Relaxed crystal structures

Ba(OH)F (Pmn21), relaxed in r2SCAN:
{"group": "Pmn2_1", "cell": {"a": 4.164, "b": 6.199, "c": 5.419}, "sites": [["Ba", "2a", 0, 0.2474, 0], ["O", "2a", 0, 0.8555, 0.2096], ["H", "2a", 0, 0.7713, 0.0586], ["F", "2a", 0, 0.6176, 0.758]]}

BaBeSiO4 (Cm), relaxed in r2SCAN:
{"group": "Im", "cell": {"a": 5.024, "b": 5.242, "c": 7.265, "beta": 90.4}, "sites": [["Ba", "2a", 0.02, 0, 0.51], ["Si", "2a", 0.0185, 0, -0.0098], ["Be", "2a", 0.5183, 0, 0.2389], ["O", "2a", 0.3274, 0, 0.0581], ["O", "2a", 0.8225, 0, 0.1668], ["O", "4b", 0.9621, 0.2509, 0.8642]]}

Ba2ScO3F (I4mm), relaxed in r2SCAN:
{"group": "I4mm", "cell": {"a": 4.148, "c": 13.521}, "sites": [["Sc", "2a", 0, 0, 0], ["O", "2a", 0, 0, 0.1494], ["F", "2a", 0, 0, 0.8222], ["O", "4b", 0, 0.5, 0.981], ["Ba", "2a", 0, 0, 0.3508], ["Ba", "2a", 0, 0, 0.6258]]}

BaBeSiO4 (R3), relaxed in r2SCAN:
{"group": "R3", "cell": {"a": 5.062, "c": 12.92}, "sites": [["Ba", "3a", 0, 0, 0.505], ["Si", "3a", 0, 0, 0.0166], ["Be", "3a", 0, 0, 0.2677], ["O", "3a", 0, 0, 0.1426], ["O", "9b", 0.258, 0.3352, 0.9766]]}

BaAl2O4 (R3), relaxed in r2SCAN:
{"group": "R3", "cell": {"a": 5.298, "c": 13.761}, "sites": [["Ba", "3a", 0, 0, 0.475], ["Al", "3a", 0, 0, -0.0173], ["Al", "3a", 0, 0, 0.2353], ["O", "3a", 0, 0, 0.1095], ["O", "9b", 0.2873, 0.3351, 0.9422]]}

BaBeGeO4 (Cm), relaxed in r2SCAN:
{"group": "Im", "cell": {"a": 5.078, "b": 5.396, "c": 7.377, "beta": 90.58}, "sites": [["Ba", "2a", 0.02, 0, 0.51], ["Ge", "2a", 0.0145, 0, 0.9851], ["Be", "2a", 0.5135, 0, 0.232], ["O", "2a", 0.3504, 0, 0.0398], ["O", "2a", 0.8236, 0, 0.1804], ["O", "4b", 0.937, 0.2584, 0.8518]]}

BaBeGeO4 (I-4), relaxed in r2SCAN:
{"group": "I-4", "cell": {"a": 5.288, "c": 7.302}, "sites": [["Ba", "2a", 0, 0, 0], ["Be", "2c", 0, 0.5, 0.25], ["Ge", "2b", 0, 0, 0.5], ["O", "8g", 0.1, 0.2533, 0.3638]]}

LiBaVO4 (I-4), relaxed in r2SCAN:
{"group": "I-4", "cell": {"a": 5.526, "c": 7.091}, "sites": [["Ba", "2a", 0, 0, 0], ["Li", "2c", 0, 0.5, 0.25], ["V", "2b", 0, 0, 0.5], ["O", "8g", 0.1354, 0.2122, 0.3591]]}

BaAl2O4 (Cm), relaxed in PBEsol:
{"group": "Im", "cell": {"a": 5.213, "b": 5.587, "c": 7.543, "beta": 90.13}, "sites": [["Ba", "2a", 0.02, 0, 0.51], ["Al", "2a", 0.0098, 0, 0.9906], ["Al", "2a", 0.5081, 0, 0.2368], ["O", "2a", 0.3422, 0, 0.0351], ["O", "2a", 0.8373, 0, 0.1913], ["O", "4b", 0.9251, 0.2515, 0.8635]]}

BaGa2O4 (I-4), relaxed in PBEsol:
{"group": "I-4", "cell": {"a": 5.574, "c": 7.325}, "sites": [["Ba", "2a", 0, 0, 0], ["Ga", "2c", 0, 0.5, 0.25], ["Ga", "2b", 0, 0, 0.5], ["O", "8g", 0.1418, 0.2408, 0.3634]]}

BaGaO(BO3) (P3), relaxed in r2SCAN:
{"group": "P3", "cell": {"a": 4.832, "c": 4.921}, "sites": [["Ba", "1a", 0, 0, 0], ["Ga", "1b", "1/3", "2/3", 0.557], ["O", "1b", "1/3", "2/3", 0.9224], ["B", "1c", "2/3", "1/3", 0.4487], ["O", "3d", 0.3781, 0.3229, 0.4464]]}

BaAlO(BO3) (P3), relaxed in PBEsol:
{"group": "P3", "cell": {"a": 4.76, "c": 4.931}, "sites": [["Ba", "1a", 0, 0, 0], ["Al", "1b", "1/3", "2/3", 0.552], ["O", "1b", "1/3", "2/3", 0.9021], ["B", "1c", "2/3", "1/3", 0.4397], ["O", "3d", 0.3814, 0.3392, 0.4369]]}

BaScO(BO3) (P-6), relaxed in r2SCAN:
{"group": "P-6", "cell": {"a": 5.193, "c": 4.144}, "sites": [["Ba", "1a", 0, 0, 0], ["Sc", "1d", "1/3", "2/3", 0.5], ["B", "1f", "2/3", "1/3", 0.5], ["O", "1c", "1/3", "2/3", 0], ["O", "3k", 0.3821, 0.0941, 0.5]]}

BaBeGeO4 (P3), relaxed in r2SCAN:
{"group": "P3", "cell": {"a": 4.958, "c": 4.802}, "sites": [["Ba", "1a", 0, 0, 0], ["Ge", "1b", "1/3", "2/3", 0.5467], ["O", "1b", "1/3", "2/3", 0.9081], ["Be", "1c", "2/3", "1/3", 0.4445], ["O", "3d", 0.3646, 0.344, 0.4383]]}

BaGaO(BO3) (P3), relaxed in PBEsol:
{"group": "P3", "cell": {"a": 4.829, "c": 4.801}, "sites": [["Ba", "1a", 0, 0, 0], ["Ga", "1b", "1/3", "2/3", 0.5596], ["O", "1b", "1/3", "2/3", 0.9359], ["B", "1c", "2/3", "1/3", 0.4558], ["O", "3d", 0.3739, 0.3161, 0.4538]]}

BaGaO(BO3) (P3), relaxed in PBE0:
{"group": "P3", "cell": {"a": 4.816, "c": 5.085}, "sites": [["Ba", "1a", 0, 0, 0], ["Ga", "1b", "1/3", "2/3", 0.5445], ["O", "1b", "1/3", "2/3", 0.8968], ["B", "1c", "2/3", "1/3", 0.4284], ["O", "3d", 0.3808, 0.3285, 0.4246]]}

BaLaGaO4 (I4mm), relaxed in r2SCAN:
{"group": "I4mm", "cell": {"a": 3.928, "c": 12.85}, "sites": [["Ga", "2a", 0, 0, 0], ["O", "2a", 0, 0, 0.1661], ["O", "2a", 0, 0, 0.8402], ["O", "4b", 0, 0.5, 0.988], ["La", "2a", 0, 0, 0.3594], ["Ba", "2a", 0, 0, 0.6426]]}
